Relaxed crystal structures

SrZnTeO5 (C2/c), relaxed in r2SCANh:
{"group": "C2/c", "cell": {"a": 6.769, "b": 9.372, "c": 7.395, "beta": 113.31}, "sites": [["Sr", "4e", 0, 0.3335, 0.25], ["Zn", "4e", 0, 0.6911, 0.25], ["Te", "4a", 0, 0, 0], ["O", "4e", 0, 0.0642, 0.25], ["O", "8f", 0.0934, 0.1897, 0.5858], ["O", "8f", 0.2072, 0.4466, 0.921]]}

NaLuZnWO6 (P21), relaxed in r2SCANh:
{"group": "P2_1", "cell": {"a": 5.289, "b": 5.498, "c": 7.727, "beta": 90.25}, "sites": [["Lu", "2a", 0.7322, 0.07, -0.0012], ["Na", "2a", 0.748, 0.9624, 0.4974], ["Zn", "2a", 0.7526, 0.5156, 0.7491], ["W", "2a", 0.2341, 0.0015, 0.7378], ["O", "2a", 0.8681, 0.4569, 0.0044], ["O", "2a", 0.674, 0.5335, 0.4871], ["O", "2a", 0.4306, 0.2777, 0.8201], ["O", "2a", 0.5349, 0.8081, 0.8198], ["O", "2a", 0.0862, 0.6943, 0.7163], ["O", "2a", 0.9359, 0.17, 0.7222]]}

LiLuZnWO6 (P21), relaxed in r2SCANh:
{"group": "P2_1", "cell": {"a": 5.261, "b": 5.526, "c": 7.565, "beta": 90.1}, "sites": [["Lu", "2a", 0.7264, 0.07, 0.002], ["Li", "2a", 0.7054, 1.1243, 0.5051], ["Zn", "2a", 0.7657, 0.5378, 0.7452], ["W", "2a", 0.2328, 0.0048, 0.7345], ["O", "2a", 0.8735, 0.4517, 0.0044], ["O", "2a", 0.6454, 0.5046, 0.4916], ["O", "2a", 0.4277, 0.2675, 0.8174], ["O", "2a", 0.5376, 0.8043, 0.8255], ["O", "2a", 0.105, 0.6831, 0.7093], ["O", "2a", 0.9293, 0.1558, 0.7084]]}

LiLuZnWO6 (P21), relaxed in r2SCANh:
{"group": "P2_1", "cell": {"a": 5.289, "b": 5.352, "c": 7.681, "beta": 89.52}, "sites": [["Lu", "2a", 0.7107, 0.07, -0.0125], ["Zn", "2a", 0.7077, 0.9823, 0.5037], ["Li", "2a", 0.7654, 0.5233, 0.726], ["W", "2a", 0.2193, 0.0002, 0.7436], ["O", "2a", 0.8935, 0.4459, 0.0189], ["O", "2a", 0.6494, 0.6084, 0.4802], ["O", "2a", 0.4106, 0.2783, 0.8306], ["O", "2a", 0.5183, 0.8053, 0.815], ["O", "2a", 0.1102, 0.6854, 0.6682], ["O", "2a", 0.9021, 0.1423, 0.7048]]}

RbLuZnWO6 (P21), relaxed in r2SCANh:
{"group": "P2_1", "cell": {"a": 5.211, "b": 5.433, "c": 9.74, "beta": 93.95}, "sites": [["Lu", "2a", 0.7213, 0.07, -0.0017], ["Rb", "2a", 0.7599, 1.0246, 0.4828], ["Zn", "2a", 0.7477, 0.5244, 0.8187], ["W", "2a", 0.2055, 0.011, 0.7774], ["O", "2a", 0.8808, 0.4542, 0.0117], ["O", "2a", 0.7047, 0.5345, 0.3947], ["O", "2a", 0.4202, 0.2811, 0.8569], ["O", "2a", 0.5138, 0.8032, 0.8533], ["O", "2a", 0.0425, 0.708, 0.7566], ["O", "2a", 0.9123, 0.1952, 0.765]]}

NaTmZnWO6 (P21), relaxed in r2SCANh:
{"group": "P2_1", "cell": {"a": 5.29, "b": 5.496, "c": 7.72, "beta": 90.25}, "sites": [["Tm", "2a", 0.7324, 0.07, -0.0012], ["Na", "2a", 0.7476, 0.9627, 0.4974], ["Zn", "2a", 0.7527, 0.5155, 0.7488], ["W", "2a", 0.2344, 0.0012, 0.7383], ["O", "2a", 0.867, 0.4573, 0.0043], ["O", "2a", 0.675, 0.5329, 0.4873], ["O", "2a", 0.4311, 0.2769, 0.8201], ["O", "2a", 0.5344, 0.8076, 0.82], ["O", "2a", 0.087, 0.6932, 0.7175], ["O", "2a", 0.9352, 0.1688, 0.7232]]}

ZnHfWO6 (P-421m), relaxed in r2SCANh:
{"group": "P-42_1m", "cell": {"a": 4.728, "c": 9.29}, "sites": [["Zn", "2c", 0, 0.5, 0.0909], ["Hf", "2c", 0, 0.5, 0.4168], ["W", "2c", 0, 0.5, 0.7697], ["O", "4e", 0.3017, 0.8017, 0.0986], ["O", "4e", 0.309, 0.809, 0.4069], ["O", "4e", 0.2834, 0.7834, 0.7434]]}

ZnHfWO6 (Pbcn), relaxed in r2SCANh:
{"group": "Pbcn", "cell": {"a": 4.722, "b": 17.103, "c": 5.075}, "sites": [["Zn", "4c", 0, 0.0571, 0.25], ["W", "4c", 0, 0.3962, 0.25], ["Hf", "4c", 0, 0.7226, 0.25], ["O", "8d", 0.2838, 0.1277, 0.4426], ["O", "8d", 0.2535, 0.4594, 0.4008], ["O", "8d", 0.2757, 0.799, 0.4124]]}

ZnSnWO6 (Pbcn), relaxed in r2SCANh:
{"group": "Pbcn", "cell": {"a": 4.68, "b": 17.099, "c": 5.045}, "sites": [["Zn", "4c", 0, 0.0586, 0.25], ["W", "4c", 0, 0.3962, 0.25], ["Sn", "4c", 0, 0.7228, 0.25], ["O", "8d", 0.2846, 0.1295, 0.4428], ["O", "8d", 0.2554, 0.4599, 0.3992], ["O", "8d", 0.2725, 0.799, 0.4171]]}

Zn2HfSnW2O12 (P21212), relaxed in r2SCANh:
{"group": "P2_12_12", "cell": {"a": 5.06, "b": 4.701, "c": 17.104}, "sites": [["Zn", "2a", 0, 0, 0.8067], ["Zn", "2b", 0, 0.5, 0.309], ["W", "2a", 0, 0, 0.1468], ["W", "2b", 0, 0.5, 0.6456], ["Sn", "2a", 0, 0, 0.4729], ["Hf", "2b", 0, 0.5, 0.9725], ["O", "4c", 0.1924, 0.283, 0.8775], ["O", "4c", 0.3069, 0.7147, 0.6202], ["O", "4c", 0.1507, 0.2533, 0.2104], ["O", "4c", 0.3506, 0.7444, 0.2911], ["O", "4c", 0.167, 0.2736, 0.5485], ["O", "4c", 0.3377, 0.7254, 0.9506]]}

Zn2HfSnW2O12 (Pnc2), relaxed in r2SCANh:
{"group": "Pnc2", "cell": {"a": 5.064, "b": 4.704, "c": 17.082}, "sites": [["Zn", "2a", 0, 0, 0.0578], ["Zn", "2b", 0.5, 0, 0.9422], ["W", "2a", 0, 0, 0.3963], ["W", "2b", 0.5, 0, 0.6042], ["Sn", "2a", 0, 0, 0.7225], ["Hf", "2b", 0.5, 0, 0.2772], ["O", "4c", 0.1938, 0.2818, 0.1298], ["O", "4c", 0.3082, 0.714, 0.8726], ["O", "4c", 0.1504, 0.2534, 0.4603], ["O", "4c", 0.3508, 0.7447, 0.5411], ["O", "4c", 0.1633, 0.2714, 0.7995], ["O", "4c", 0.3335, 0.7225, 0.2019]]}

Zn2HfGeW2O12 (Pnc2), relaxed in r2SCANh:
{"group": "Pnc2", "cell": {"a": 4.937, "b": 4.665, "c": 16.887}, "sites": [["Zn", "2a", 0, 0, 0.0578], ["Zn", "2b", 0.5, 0, 0.9368], ["W", "2a", 0, 0, 0.3901], ["W", "2b", 0.5, 0, 0.6027], ["Ge", "2a", 0, 0, 0.7201], ["Hf", "2b", 0.5, 0, 0.2677], ["O", "4c", 0.1915, 0.2787, 0.1318], ["O", "4c", 0.315, 0.7091, 0.8657], ["O", "4c", 0.1516, 0.254, 0.4555], ["O", "4c", 0.3489, 0.7434, 0.5385], ["O", "4c", 0.1569, 0.2553, 0.7903], ["O", "4c", 0.3067, 0.7102, 0.1997]]}

ZnZrWO6 (Pbcn), relaxed in r2SCANh:
{"group": "Pbcn", "cell": {"a": 4.735, "b": 17.131, "c": 5.092}, "sites": [["Zn", "4c", 0, 0.0569, 0.25], ["W", "4c", 0, 0.3967, 0.25], ["Zr", "4c", 0, 0.7229, 0.25], ["O", "8d", 0.283, 0.1271, 0.444], ["O", "8d", 0.253, 0.4596, 0.4011], ["O", "8d", 0.277, 0.7997, 0.4118]]}

ZnHfWO6 (R3), relaxed in r2SCANh:
{"group": "R3", "cell": {"a": 5.204, "c": 14.099}, "sites": [["W", "3a", 0, 0, 0], ["Hf", "3a", 0, 0, 0.5014], ["Zn", "3a", 0, 0, 0.2755], ["O", "9b", 0.0793, 0.3318, 0.0659], ["O", "9b", 0.6476, 0.9582, 0.5756]]}
